Relaxed structures from a DFT study of S at the Σ19 (331)[1-10] symmetric tilt grain boundary in fcc Cu

They can include metastable forms and reference structures, such as a clean host or a free molecule. Learned potentials proposed many of the starting structures, and made any amorphous part.

A periodic cell (Cu223S), relaxed in r2SCAN with the first 40 atoms held:
224
Lattice="10.1135 0 0 5.0567 11.0209 0 0 0 23.4153" pbc="T T T"
Cu 6.321 10.588 0.041
Cu 8.849 10.588 0.041
Cu 11.377 10.588 0.041
Cu 13.906 10.588 0.041
Cu 3.793 7.366 0.924
Cu 6.321 7.366 0.924
Cu 8.849 7.366 0.924
Cu 11.377 7.366 0.924
Cu 2.528 1.456 1.102
Cu 5.057 1.456 1.102
Cu 7.585 1.456 1.102
Cu 10.113 1.456 1.102
Cu 3.793 3.481 1.735
Cu 6.321 3.481 1.735
Cu 8.849 3.481 1.735
Cu 11.377 3.481 1.735
Cu 5.057 9.271 1.764
Cu 7.585 9.271 1.764
Cu 10.113 9.271 1.764
Cu 12.641 9.271 1.764
Cu 2.528 3.761 21.651
Cu 5.057 3.761 21.651
Cu 7.585 3.761 21.651
Cu 10.113 3.761 21.651
Cu 6.321 8.992 21.681
Cu 8.849 8.992 21.681
Cu 11.377 8.992 21.681
Cu 13.906 8.992 21.681
Cu 5.057 6.966 22.313
Cu 7.585 6.966 22.313
Cu 10.113 6.966 22.313
Cu 12.641 6.966 22.313
Cu 1.264 1.856 22.492
Cu 3.793 1.856 22.492
Cu 6.321 1.856 22.492
Cu 8.849 1.856 22.492
Cu 3.793 5.078 23.374
Cu 6.321 5.078 23.374
Cu 8.849 5.078 23.374
Cu 11.377 5.078 23.374
Cu 5.056 5.632 2.312
Cu 7.585 5.632 2.311
Cu 10.114 5.631 2.313
Cu 12.641 5.631 2.313
Cu 1.263 0.132 2.716
Cu 3.791 0.133 2.715
Cu 6.32 0.132 2.714
Cu 8.848 0.132 2.716
Cu 3.79 7.701 3.339
Cu 6.318 7.703 3.34
Cu 8.847 7.701 3.338
Cu 11.375 7.702 3.344
Cu 2.528 2.163 3.482
Cu 5.055 2.162 3.481
Cu 7.585 2.161 3.482
Cu 10.111 2.163 3.483
Cu 3.79 4.253 4.115
Cu 6.32 4.252 4.113
Cu 8.848 4.253 4.116
Cu 11.375 4.252 4.121
Cu 5.054 9.7 4.283
Cu 7.582 9.7 4.282
Cu 10.111 9.698 4.282
Cu 12.639 9.697 4.282
Cu 5.054 6.263 4.92
Cu 7.583 6.263 4.919
Cu 10.112 6.264 4.925
Cu 12.638 6.264 4.925
Cu 1.262 0.709 5.138
Cu 3.79 0.703 5.139
Cu 6.319 0.702 5.136
Cu 8.848 0.704 5.14
Cu 5.054 2.768 5.847
Cu 7.584 2.769 5.848
Cu 8.844 8.266 5.848
Cu 2.528 2.768 5.855
Cu 10.109 2.769 5.856
Cu 3.793 8.265 5.85
Cu 6.318 8.268 5.854
Cu 11.375 8.271 5.863
Cu 3.788 4.829 6.567
Cu 6.318 4.821 6.56
Cu 8.848 4.83 6.567
Cu 11.375 4.829 6.576
Cu 5.06 10.286 6.775
Cu 7.577 10.287 6.773
Cu 10.107 10.284 6.778
Cu 12.643 10.285 6.779
Cu 5.058 6.831 7.426
Cu 7.578 6.831 7.425
Cu 10.111 6.847 7.441
Cu 12.64 6.846 7.44
Cu 1.261 1.287 7.579
Cu 3.79 1.282 7.58
Cu 6.318 1.292 7.572
Cu 8.845 1.282 7.58
Cu 2.522 3.368 8.23
Cu 5.046 3.374 8.223
Cu 7.591 3.374 8.224
Cu 10.113 3.369 8.23
Cu 8.823 8.83 8.335
Cu 11.375 8.843 8.342
Cu 13.928 8.831 8.338
Cu 6.318 8.833 8.356
Cu 3.777 5.402 9.01
Cu 6.319 5.382 8.998
Cu 8.86 5.406 9.013
Cu 11.373 5.407 9.023
Cu 5.061 10.927 9.364
Cu 7.573 10.929 9.363
Cu 10.091 10.943 9.357
Cu 12.655 10.943 9.353
Cu 1.259 2.028 9.979
Cu 3.793 2.029 9.976
Cu 6.315 2.046 9.961
Cu 8.839 2.028 9.975
Cu 5.056 7.26 9.954
Cu 7.577 7.263 9.955
Cu 10.106 7.295 10
Cu 12.643 7.285 9.993
Cu 2.526 4.042 10.609
Cu 10.107 4.04 10.61
Cu 5.051 4.058 10.607
Cu 7.583 4.056 10.608
Cu 8.769 9.22 10.738
S 11.4 9.223 10.71
Cu 13.964 9.215 10.742
Cu 6.31 9.191 10.762
Cu 3.784 5.924 11.678
Cu 6.315 5.929 11.674
Cu 8.844 5.923 11.676
Cu 11.37 5.876 11.709
Cu 1.27 0.428 11.769
Cu 3.781 0.446 11.768
Cu 8.871 0.446 11.771
Cu 6.324 0.469 11.767
Cu 3.794 3.624 12.631
Cu 6.323 3.637 12.631
Cu 8.853 3.624 12.632
Cu 11.38 3.592 12.629
Cu 5.06 9.521 12.81
Cu 7.583 9.52 12.806
Cu 10.12 9.493 12.751
Cu 12.639 9.497 12.766
Cu 2.533 1.727 13.504
Cu 5.062 1.734 13.483
Cu 7.585 1.733 13.485
Cu 10.115 1.726 13.505
Cu 3.797 7.498 13.466
Cu 6.323 7.503 13.465
Cu 8.85 7.499 13.46
Cu 11.381 7.461 13.518
Cu 2.532 5.345 14.037
Cu 10.114 5.344 14.036
Cu 5.059 5.358 14.031
Cu 7.587 5.357 14.03
Cu 8.866 10.848 14.393
Cu 11.378 10.849 14.39
Cu 6.324 10.857 14.424
Cu 13.894 10.851 14.4
Cu 3.798 3.296 15.055
Cu 6.323 3.302 15.055
Cu 8.848 3.295 15.056
Cu 11.38 3.296 15.06
Cu 5.061 8.841 15.199
Cu 7.587 8.842 15.195
Cu 10.117 8.842 15.175
Cu 12.644 8.842 15.18
Cu 3.795 6.752 15.839
Cu 6.323 6.751 15.834
Cu 8.851 6.751 15.835
Cu 11.38 6.749 15.866
Cu 2.536 1.291 15.992
Cu 5.061 1.295 15.984
Cu 7.582 1.295 15.986
Cu 10.109 1.292 15.994
Cu 2.533 4.736 16.636
Cu 5.059 4.741 16.637
Cu 7.586 4.741 16.636
Cu 10.113 4.736 16.636
Cu 8.851 10.307 16.846
Cu 11.379 10.309 16.843
Cu 13.907 10.308 16.849
Cu 6.322 10.308 16.859
Cu 1.265 2.73 17.56
Cu 3.795 2.733 17.563
Cu 6.321 2.734 17.561
Cu 8.848 2.733 17.564
Cu 5.058 8.249 17.567
Cu 7.587 8.249 17.565
Cu 10.114 8.253 17.558
Cu 12.644 8.254 17.56
Cu 3.793 6.189 18.277
Cu 6.322 6.19 18.275
Cu 8.851 6.189 18.277
Cu 11.379 6.186 18.283
Cu 2.53 0.735 18.498
Cu 5.057 0.734 18.492
Cu 7.585 0.734 18.494
Cu 10.114 0.735 18.499
Cu 2.528 4.17 19.133
Cu 5.057 4.173 19.134
Cu 7.584 4.172 19.134
Cu 10.114 4.17 19.133
Cu 6.322 9.746 19.301
Cu 8.85 9.747 19.299
Cu 11.378 9.748 19.296
Cu 13.906 9.746 19.299
Cu 5.056 7.66 19.935
Cu 7.586 7.66 19.934
Cu 10.114 7.661 19.93
Cu 12.641 7.662 19.931
Cu 1.264 2.181 20.078
Cu 3.793 2.18 20.077
Cu 6.321 2.181 20.075
Cu 8.848 2.18 20.076
Cu 3.791 5.636 20.701
Cu 6.32 5.636 20.7
Cu 8.849 5.636 20.701
Cu 11.377 5.635 20.703
Cu 2.528 0.116 21.103
Cu 5.056 0.116 21.102
Cu 7.585 0.117 21.101
Cu 10.113 0.118 21.102

A periodic cell (Cu223S), relaxed in r2SCAN with the first 40 atoms held:
224
Lattice="10.1135 0 0 5.0567 11.0209 0 0 0 23.4153" pbc="T T T"
Cu 6.321 10.588 0.041
Cu 8.849 10.588 0.041
Cu 11.377 10.588 0.041
Cu 13.906 10.588 0.041
Cu 3.793 7.366 0.924
Cu 6.321 7.366 0.924
Cu 8.849 7.366 0.924
Cu 11.377 7.366 0.924
Cu 2.528 1.456 1.102
Cu 5.057 1.456 1.102
Cu 7.585 1.456 1.102
Cu 10.113 1.456 1.102
Cu 3.793 3.481 1.735
Cu 6.321 3.481 1.735
Cu 8.849 3.481 1.735
Cu 11.377 3.481 1.735
Cu 5.057 9.271 1.764
Cu 7.585 9.271 1.764
Cu 10.113 9.271 1.764
Cu 12.641 9.271 1.764
Cu 2.528 3.761 21.651
Cu 5.057 3.761 21.651
Cu 7.585 3.761 21.651
Cu 10.113 3.761 21.651
Cu 6.321 8.992 21.681
Cu 8.849 8.992 21.681
Cu 11.377 8.992 21.681
Cu 13.906 8.992 21.681
Cu 5.057 6.966 22.313
Cu 7.585 6.966 22.313
Cu 10.113 6.966 22.313
Cu 12.641 6.966 22.313
Cu 1.264 1.856 22.492
Cu 3.793 1.856 22.492
Cu 6.321 1.856 22.492
Cu 8.849 1.856 22.492
Cu 3.793 5.078 23.374
Cu 6.321 5.078 23.374
Cu 8.849 5.078 23.374
Cu 11.377 5.078 23.374
Cu 5.055 5.625 2.309
Cu 7.585 5.627 2.309
Cu 10.112 5.628 2.311
Cu 12.641 5.626 2.311
Cu 1.262 0.126 2.719
Cu 3.791 0.125 2.713
Cu 6.319 0.126 2.717
Cu 8.847 0.126 2.714
Cu 3.79 7.691 3.337
Cu 6.318 7.687 3.339
Cu 8.847 7.691 3.337
Cu 11.375 7.692 3.338
Cu 2.526 2.151 3.48
Cu 5.055 2.151 3.483
Cu 7.583 2.152 3.483
Cu 10.112 2.151 3.481
Cu 3.79 4.237 4.115
Cu 6.319 4.24 4.115
Cu 8.847 4.238 4.115
Cu 11.375 4.239 4.114
Cu 5.054 9.682 4.28
Cu 7.581 9.682 4.279
Cu 10.111 9.682 4.282
Cu 12.638 9.683 4.282
Cu 5.052 6.246 4.921
Cu 7.585 6.245 4.92
Cu 10.111 6.246 4.917
Cu 12.64 6.247 4.918
Cu 1.261 0.679 5.148
Cu 3.792 0.678 5.136
Cu 6.318 0.681 5.145
Cu 8.845 0.679 5.135
Cu 2.527 2.741 5.847
Cu 10.11 2.741 5.847
Cu 3.79 8.248 5.849
Cu 6.318 8.245 5.849
Cu 8.844 8.248 5.849
Cu 11.374 8.242 5.849
Cu 5.056 2.744 5.851
Cu 7.581 2.745 5.851
Cu 3.79 4.802 6.564
Cu 6.318 4.802 6.562
Cu 8.846 4.801 6.564
Cu 11.374 4.804 6.565
Cu 5.049 10.249 6.782
Cu 7.584 10.249 6.782
Cu 10.114 10.244 6.781
Cu 12.631 10.244 6.781
Cu 5.054 6.813 7.424
Cu 7.581 6.812 7.424
Cu 10.107 6.82 7.423
Cu 12.641 6.82 7.422
Cu 1.26 1.237 7.575
Cu 3.814 1.239 7.563
Cu 6.316 1.242 7.586
Cu 8.818 1.239 7.563
Cu 2.545 3.348 8.203
Cu 5.058 3.336 8.226
Cu 7.575 3.335 8.226
Cu 10.087 3.346 8.203
Cu 6.317 8.803 8.362
Cu 8.848 8.802 8.364
Cu 11.374 8.807 8.37
Cu 13.899 8.802 8.364
Cu 3.782 5.353 9.002
Cu 6.316 5.359 8.999
Cu 8.852 5.351 9.004
Cu 11.373 5.377 8.996
Cu 5.018 10.815 9.362
Cu 7.613 10.814 9.36
Cu 10.114 10.866 9.391
Cu 12.629 10.867 9.391
S 1.262 1.955 9.885
Cu 5.048 7.238 9.937
Cu 7.582 7.238 9.936
Cu 10.105 7.247 9.939
Cu 12.637 7.245 9.939
Cu 3.82 1.986 9.962
Cu 6.313 1.999 9.974
Cu 8.807 1.985 9.965
Cu 2.521 4.007 10.625
Cu 5.048 4.024 10.618
Cu 7.582 4.024 10.617
Cu 10.113 4.004 10.625
Cu 6.313 9.13 10.792
Cu 8.842 9.139 10.795
Cu 11.37 9.136 10.795
Cu 13.897 9.137 10.795
Cu 1.262 0.461 11.695
Cu 3.775 5.928 11.661
Cu 6.313 5.938 11.661
Cu 8.85 5.927 11.659
Cu 11.369 5.929 11.653
Cu 3.823 0.408 11.769
Cu 6.32 0.411 11.76
Cu 8.817 0.406 11.769
Cu 3.796 3.684 12.665
Cu 6.321 3.68 12.653
Cu 8.845 3.683 12.663
Cu 11.377 3.722 12.713
Cu 10.114 9.543 12.82
Cu 12.634 9.541 12.821
Cu 5.062 9.588 12.802
Cu 7.572 9.591 12.801
Cu 3.802 7.541 13.434
Cu 8.835 7.541 13.431
Cu 11.375 7.521 13.445
Cu 6.319 7.55 13.432
Cu 2.529 1.764 13.475
Cu 5.057 1.763 13.47
Cu 7.584 1.763 13.469
Cu 10.111 1.765 13.473
Cu 5.06 5.406 14.04
Cu 7.578 5.407 14.04
Cu 2.537 5.41 14.06
Cu 10.101 5.411 14.058
Cu 6.319 10.912 14.415
Cu 8.852 10.898 14.422
Cu 11.377 10.894 14.421
Cu 13.901 10.897 14.421
Cu 3.793 3.322 15.066
Cu 6.32 3.324 15.057
Cu 8.848 3.322 15.064
Cu 11.377 3.314 15.082
Cu 5.058 8.874 15.184
Cu 7.585 8.876 15.183
Cu 10.113 8.866 15.194
Cu 12.642 8.866 15.195
Cu 3.796 6.788 15.833
Cu 6.32 6.79 15.828
Cu 8.844 6.788 15.832
Cu 11.377 6.784 15.837
Cu 2.53 1.323 16
Cu 5.057 1.326 15.993
Cu 7.583 1.326 15.991
Cu 10.109 1.323 16
Cu 2.529 4.769 16.64
Cu 5.058 4.769 16.633
Cu 7.583 4.769 16.633
Cu 10.112 4.769 16.639
Cu 6.32 10.331 16.847
Cu 8.85 10.331 16.854
Cu 11.377 10.331 16.856
Cu 13.905 10.331 16.854
Cu 1.264 2.754 17.571
Cu 3.792 2.756 17.567
Cu 6.32 2.757 17.564
Cu 8.848 2.757 17.566
Cu 5.056 8.273 17.562
Cu 7.584 8.274 17.561
Cu 10.111 8.271 17.566
Cu 12.641 8.271 17.566
Cu 3.793 6.209 18.274
Cu 6.32 6.211 18.272
Cu 8.847 6.209 18.274
Cu 11.376 6.211 18.276
Cu 2.527 0.749 18.501
Cu 10.113 0.749 18.501
Cu 5.056 0.752 18.497
Cu 7.584 0.752 18.497
Cu 2.528 4.188 19.135
Cu 5.056 4.189 19.133
Cu 7.584 4.189 19.133
Cu 10.112 4.188 19.134
Cu 6.32 9.759 19.297
Cu 8.848 9.759 19.3
Cu 11.376 9.758 19.302
Cu 13.905 9.759 19.301
Cu 5.055 7.67 19.933
Cu 7.582 7.67 19.932
Cu 10.111 7.67 19.934
Cu 12.641 7.669 19.934
Cu 1.263 2.192 20.078
Cu 3.792 2.192 20.077
Cu 6.32 2.193 20.077
Cu 8.848 2.192 20.077
Cu 3.792 5.642 20.7
Cu 6.32 5.643 20.699
Cu 8.848 5.642 20.701
Cu 11.377 5.642 20.7
Cu 2.528 0.12 21.106
Cu 5.056 0.121 21.103
Cu 7.585 0.121 21.101
Cu 10.113 0.12 21.105

A periodic cell (Cu223S), relaxed in r2SCAN with the first 40 atoms held:
224
Lattice="10.1135 0 0 5.0567 11.0209 0 0 0 23.4153" pbc="T T T"
Cu 6.321 10.588 0.041
Cu 8.849 10.588 0.041
Cu 11.377 10.588 0.041
Cu 13.906 10.588 0.041
Cu 3.793 7.366 0.924
Cu 6.321 7.366 0.924
Cu 8.849 7.366 0.924
Cu 11.377 7.366 0.924
Cu 2.528 1.456 1.102
Cu 5.057 1.456 1.102
Cu 7.585 1.456 1.102
Cu 10.113 1.456 1.102
Cu 3.793 3.481 1.735
Cu 6.321 3.481 1.735
Cu 8.849 3.481 1.735
Cu 11.377 3.481 1.735
Cu 5.057 9.271 1.764
Cu 7.585 9.271 1.764
Cu 10.113 9.271 1.764
Cu 12.641 9.271 1.764
Cu 2.528 3.761 21.651
Cu 5.057 3.761 21.651
Cu 7.585 3.761 21.651
Cu 10.113 3.761 21.651
Cu 6.321 8.992 21.681
Cu 8.849 8.992 21.681
Cu 11.377 8.992 21.681
Cu 13.906 8.992 21.681
Cu 5.057 6.966 22.313
Cu 7.585 6.966 22.313
Cu 10.113 6.966 22.313
Cu 12.641 6.966 22.313
Cu 1.264 1.856 22.492
Cu 3.793 1.856 22.492
Cu 6.321 1.856 22.492
Cu 8.849 1.856 22.492
Cu 3.793 5.078 23.374
Cu 6.321 5.078 23.374
Cu 8.849 5.078 23.374
Cu 11.377 5.078 23.374
Cu 5.055 5.628 2.313
Cu 7.584 5.629 2.313
Cu 10.112 5.629 2.306
Cu 12.641 5.628 2.308
Cu 1.264 0.129 2.713
Cu 3.792 0.129 2.714
Cu 6.32 0.131 2.715
Cu 8.849 0.129 2.713
Cu 3.793 7.699 3.337
Cu 6.32 7.697 3.338
Cu 8.847 7.7 3.335
Cu 11.377 7.699 3.334
Cu 2.527 2.151 3.483
Cu 5.056 2.154 3.483
Cu 7.586 2.155 3.483
Cu 10.113 2.151 3.483
Cu 3.792 4.24 4.112
Cu 6.32 4.241 4.117
Cu 8.848 4.241 4.111
Cu 11.376 4.24 4.103
Cu 5.056 9.692 4.279
Cu 7.584 9.693 4.279
Cu 10.112 9.695 4.277
Cu 12.642 9.694 4.278
Cu 5.056 6.255 4.918
Cu 7.584 6.256 4.917
Cu 10.112 6.255 4.906
Cu 12.643 6.255 4.907
Cu 1.263 0.68 5.145
Cu 3.792 0.687 5.141
Cu 6.321 0.691 5.143
Cu 8.849 0.688 5.142
Cu 3.792 8.264 5.846
Cu 6.32 8.263 5.849
Cu 8.847 8.262 5.844
Cu 11.377 8.262 5.838
Cu 2.527 2.742 5.85
Cu 5.055 2.746 5.856
Cu 7.584 2.746 5.855
Cu 10.111 2.742 5.851
Cu 11.376 4.798 6.524
Cu 3.793 4.804 6.554
Cu 6.319 4.807 6.561
Cu 8.846 4.805 6.55
Cu 5.051 10.262 6.788
Cu 7.588 10.261 6.786
Cu 10.113 10.266 6.777
Cu 12.64 10.268 6.778
Cu 5.058 6.829 7.416
Cu 7.583 6.829 7.413
Cu 10.111 6.829 7.4
Cu 12.644 6.829 7.402
Cu 1.263 1.252 7.585
Cu 3.79 1.255 7.59
Cu 6.319 1.253 7.592
Cu 8.848 1.257 7.591
Cu 2.532 3.334 8.223
Cu 5.059 3.337 8.229
Cu 7.58 3.337 8.227
Cu 10.107 3.334 8.224
Cu 11.378 8.828 8.346
Cu 6.321 8.823 8.361
Cu 8.855 8.818 8.361
Cu 13.9 8.82 8.363
Cu 11.377 5.34 8.893
Cu 3.799 5.366 8.972
Cu 6.319 5.368 8.982
Cu 8.84 5.364 8.968
Cu 5.06 10.899 9.389
Cu 7.58 10.897 9.389
Cu 10.102 10.914 9.381
Cu 12.651 10.914 9.382
Cu 5.053 7.25 9.932
Cu 7.584 7.248 9.931
Cu 10.11 7.253 9.906
Cu 12.64 7.256 9.91
Cu 1.261 2.023 9.977
Cu 3.781 2.025 9.99
Cu 6.318 2.023 9.988
Cu 8.854 2.027 9.993
Cu 2.531 4.051 10.607
Cu 5.052 4.054 10.61
Cu 7.586 4.056 10.608
Cu 10.107 4.053 10.608
Cu 11.373 9.225 10.733
Cu 6.317 9.153 10.772
Cu 8.843 9.159 10.768
Cu 13.905 9.163 10.769
S 11.375 6.016 11.563
Cu 1.27 0.406 11.744
Cu 6.316 5.944 11.669
Cu 3.814 5.958 11.69
Cu 8.819 5.958 11.69
Cu 3.804 0.406 11.756
Cu 6.328 0.424 11.769
Cu 8.85 0.408 11.76
Cu 6.324 3.653 12.635
Cu 3.81 3.674 12.654
Cu 8.836 3.672 12.654
Cu 11.38 3.769 12.674
Cu 5.056 9.535 12.804
Cu 7.589 9.535 12.803
Cu 10.123 9.512 12.8
Cu 12.634 9.511 12.801
Cu 2.522 1.78 13.438
Cu 10.128 1.78 13.44
Cu 11.381 7.423 13.429
Cu 5.06 1.746 13.469
Cu 7.587 1.746 13.471
Cu 3.82 7.521 13.506
Cu 6.323 7.527 13.46
Cu 8.828 7.522 13.505
Cu 5.07 5.383 14.047
Cu 7.577 5.383 14.045
Cu 2.58 5.351 14.186
Cu 10.068 5.352 14.182
Cu 6.324 10.899 14.396
Cu 8.85 10.889 14.399
Cu 11.38 10.874 14.407
Cu 13.912 10.889 14.4
Cu 3.801 3.293 15.065
Cu 6.324 3.31 15.053
Cu 8.847 3.292 15.064
Cu 11.381 3.306 15.068
Cu 10.125 8.845 15.177
Cu 12.637 8.846 15.179
Cu 5.068 8.879 15.204
Cu 7.58 8.878 15.203
Cu 6.324 6.779 15.842
Cu 3.804 6.785 15.873
Cu 8.843 6.785 15.872
Cu 11.38 6.774 15.86
Cu 2.531 1.311 15.982
Cu 5.061 1.309 15.985
Cu 7.585 1.308 15.985
Cu 10.116 1.31 15.982
Cu 5.061 4.753 16.639
Cu 7.586 4.753 16.637
Cu 2.533 4.746 16.668
Cu 10.115 4.746 16.666
Cu 8.857 10.32 16.843
Cu 11.379 10.32 16.845
Cu 13.903 10.32 16.845
Cu 6.323 10.332 16.855
Cu 1.266 2.735 17.568
Cu 3.795 2.74 17.564
Cu 6.322 2.741 17.562
Cu 8.85 2.739 17.563
Cu 5.059 8.271 17.573
Cu 7.585 8.271 17.573
Cu 10.117 8.27 17.57
Cu 12.641 8.27 17.571
Cu 3.794 6.202 18.288
Cu 6.322 6.202 18.277
Cu 8.85 6.202 18.287
Cu 11.379 6.203 18.29
Cu 2.533 0.74 18.495
Cu 5.058 0.742 18.494
Cu 7.585 0.742 18.493
Cu 10.11 0.74 18.495
Cu 2.529 4.174 19.142
Cu 5.059 4.176 19.134
Cu 7.586 4.177 19.134
Cu 10.115 4.174 19.141
Cu 6.321 9.757 19.302
Cu 8.849 9.756 19.302
Cu 11.378 9.758 19.301
Cu 13.906 9.756 19.303
Cu 5.057 7.667 19.938
Cu 7.583 7.667 19.938
Cu 10.112 7.669 19.938
Cu 12.641 7.669 19.938
Cu 1.265 2.179 20.076
Cu 3.794 2.183 20.077
Cu 6.321 2.183 20.077
Cu 8.849 2.183 20.078
Cu 3.792 5.639 20.702
Cu 6.321 5.638 20.7
Cu 8.849 5.639 20.703
Cu 11.377 5.638 20.705
Cu 2.529 0.119 21.105
Cu 5.057 0.118 21.105
Cu 7.585 0.118 21.104
Cu 10.113 0.119 21.105

A periodic cell (Cu224S), relaxed in r2SCAN with the first 40 atoms held:
225
Lattice="10.1135 0 0 5.0567 11.0209 0 0 0 23.4153" pbc="T T T"
Cu 6.321 10.588 0.041
Cu 8.849 10.588 0.041
Cu 11.377 10.588 0.041
Cu 13.906 10.588 0.041
Cu 3.793 7.366 0.924
Cu 6.321 7.366 0.924
Cu 8.849 7.366 0.924
Cu 11.377 7.366 0.924
Cu 2.528 1.456 1.102
Cu 5.057 1.456 1.102
Cu 7.585 1.456 1.102
Cu 10.113 1.456 1.102
Cu 3.793 3.481 1.735
Cu 6.321 3.481 1.735
Cu 8.849 3.481 1.735
Cu 11.377 3.481 1.735
Cu 5.057 9.271 1.764
Cu 7.585 9.271 1.764
Cu 10.113 9.271 1.764
Cu 12.641 9.271 1.764
Cu 2.528 3.761 21.651
Cu 5.057 3.761 21.651
Cu 7.585 3.761 21.651
Cu 10.113 3.761 21.651
Cu 6.321 8.992 21.681
Cu 8.849 8.992 21.681
Cu 11.377 8.992 21.681
Cu 13.906 8.992 21.681
Cu 5.057 6.966 22.313
Cu 7.585 6.966 22.313
Cu 10.113 6.966 22.313
Cu 12.641 6.966 22.313
Cu 1.264 1.856 22.492
Cu 3.793 1.856 22.492
Cu 6.321 1.856 22.492
Cu 8.849 1.856 22.492
Cu 3.793 5.078 23.374
Cu 6.321 5.078 23.374
Cu 8.849 5.078 23.374
Cu 11.377 5.078 23.374
Cu 5.056 5.626 2.301
Cu 7.584 5.628 2.304
Cu 10.113 5.629 2.301
Cu 12.642 5.627 2.302
Cu 1.263 0.123 2.701
Cu 3.792 0.128 2.713
Cu 6.319 0.128 2.714
Cu 8.847 0.123 2.7
Cu 3.791 7.692 3.327
Cu 6.32 7.691 3.328
Cu 8.849 7.697 3.33
Cu 11.375 7.697 3.329
Cu 2.528 2.148 3.471
Cu 5.056 2.148 3.485
Cu 7.583 2.148 3.47
Cu 10.112 2.146 3.465
Cu 3.793 4.235 4.105
Cu 6.318 4.236 4.105
Cu 8.848 4.238 4.095
Cu 11.378 4.237 4.096
Cu 5.055 9.679 4.263
Cu 7.585 9.684 4.269
Cu 10.112 9.692 4.279
Cu 12.639 9.684 4.269
Cu 5.055 6.246 4.899
Cu 7.584 6.248 4.895
Cu 10.113 6.247 4.894
Cu 12.64 6.248 4.895
Cu 1.264 0.672 5.109
Cu 3.789 0.68 5.144
Cu 6.322 0.681 5.144
Cu 8.847 0.673 5.108
Cu 2.529 2.741 5.828
Cu 7.581 2.743 5.826
Cu 10.111 2.744 5.812
Cu 3.789 8.246 5.828
Cu 6.321 8.246 5.828
Cu 8.85 8.251 5.833
Cu 11.374 8.251 5.833
Cu 5.055 2.735 5.856
Cu 3.792 4.801 6.537
Cu 6.316 4.801 6.536
Cu 8.845 4.802 6.524
Cu 11.377 4.802 6.525
Cu 5.054 10.236 6.746
Cu 7.588 10.241 6.769
Cu 12.634 10.24 6.767
Cu 10.111 10.254 6.786
Cu 5.055 6.815 7.391
Cu 7.581 6.815 7.39
Cu 10.112 6.814 7.387
Cu 12.642 6.814 7.39
Cu 1.261 1.237 7.507
Cu 8.846 1.238 7.504
Cu 3.789 1.242 7.594
Cu 6.32 1.242 7.593
Cu 2.545 3.349 8.189
Cu 5.055 3.335 8.218
Cu 7.564 3.348 8.186
Cu 10.111 3.341 8.173
Cu 6.322 8.793 8.342
Cu 13.902 8.792 8.341
Cu 8.852 8.793 8.352
Cu 11.372 8.793 8.351
Cu 8.835 5.362 8.94
Cu 11.388 5.362 8.941
Cu 3.797 5.36 8.96
Cu 6.313 5.359 8.96
Cu 5.053 10.812 9.285
Cu 7.599 10.83 9.36
Cu 12.621 10.83 9.359
Cu 10.11 10.86 9.393
Cu 1.36 1.966 9.797
Cu 8.745 1.962 9.794
Cu 5.054 7.225 9.91
Cu 7.578 7.23 9.905
Cu 10.11 7.216 9.909
Cu 12.642 7.23 9.905
Cu 3.811 2.002 9.978
Cu 6.292 2.001 9.977
Cu 5.053 4.05 10.606
Cu 2.54 4.067 10.599
Cu 7.567 4.066 10.597
Cu 10.111 4.15 10.564
Cu 6.31 9.107 10.778
Cu 8.845 9.114 10.782
Cu 11.368 9.114 10.781
Cu 13.904 9.106 10.777
S 10.105 2.128 11.567
Cu 1.369 0.326 11.737
Cu 8.745 0.322 11.739
Cu 3.794 5.958 11.666
Cu 6.313 5.958 11.665
Cu 8.833 5.996 11.667
Cu 11.386 5.995 11.668
Cu 3.823 0.391 11.761
Cu 6.291 0.391 11.76
Cu 6.315 3.688 12.649
Cu 3.801 3.687 12.65
Cu 8.813 3.779 12.73
Cu 11.417 3.776 12.732
Cu 5.055 9.53 12.814
Cu 7.591 9.512 12.816
Cu 10.112 9.506 12.816
Cu 12.631 9.509 12.817
Cu 2.557 1.762 13.52
Cu 5.058 1.761 13.465
Cu 7.56 1.764 13.516
Cu 3.793 7.52 13.475
Cu 6.317 7.52 13.474
Cu 8.845 7.518 13.497
Cu 11.377 7.517 13.499
Cu 10.114 1.769 13.732
Cu 2.54 5.403 14.083
Cu 5.056 5.398 14.059
Cu 7.573 5.402 14.082
Cu 10.113 5.422 14.123
Cu 6.335 10.857 14.441
Cu 8.855 10.877 14.414
Cu 11.374 10.877 14.412
Cu 13.892 10.856 14.44
Cu 3.797 3.327 15.067
Cu 6.316 3.327 15.066
Cu 8.833 3.346 15.131
Cu 11.393 3.345 15.133
Cu 5.057 8.856 15.21
Cu 7.589 8.856 15.215
Cu 10.114 8.864 15.212
Cu 12.639 8.855 15.216
Cu 3.792 6.779 15.859
Cu 6.321 6.779 15.858
Cu 8.847 6.784 15.879
Cu 11.379 6.783 15.881
Cu 2.524 1.315 16.004
Cu 5.057 1.32 15.986
Cu 7.588 1.316 16.002
Cu 10.113 1.291 16.07
Cu 5.056 4.762 16.648
Cu 2.539 4.77 16.675
Cu 7.574 4.77 16.674
Cu 10.114 4.771 16.69
Cu 6.325 10.312 16.877
Cu 8.849 10.331 16.858
Cu 11.377 10.33 16.857
Cu 13.902 10.311 16.877
Cu 1.267 2.749 17.599
Cu 3.791 2.747 17.568
Cu 6.322 2.749 17.567
Cu 8.846 2.75 17.597
Cu 5.056 8.263 17.58
Cu 7.585 8.27 17.587
Cu 10.112 8.275 17.583
Cu 12.639 8.269 17.588
Cu 3.797 6.208 18.294
Cu 6.315 6.208 18.293
Cu 8.846 6.21 18.303
Cu 11.379 6.21 18.304
Cu 2.527 0.744 18.506
Cu 5.057 0.748 18.499
Cu 7.586 0.744 18.504
Cu 10.113 0.738 18.526
Cu 5.057 4.18 19.137
Cu 7.582 4.184 19.15
Cu 2.532 4.183 19.15
Cu 10.114 4.185 19.157
Cu 6.32 9.753 19.314
Cu 8.849 9.759 19.307
Cu 11.376 9.76 19.308
Cu 13.904 9.753 19.315
Cu 5.056 7.668 19.945
Cu 7.583 7.669 19.945
Cu 10.112 7.671 19.945
Cu 12.642 7.668 19.946
Cu 1.266 2.187 20.088
Cu 3.794 2.185 20.079
Cu 6.321 2.186 20.079
Cu 8.848 2.187 20.088
Cu 3.794 5.639 20.708
Cu 6.319 5.639 20.708
Cu 8.848 5.641 20.712
Cu 11.379 5.642 20.713
Cu 2.527 0.119 21.106
Cu 5.056 0.119 21.11
Cu 7.585 0.119 21.107
Cu 10.113 0.119 21.112
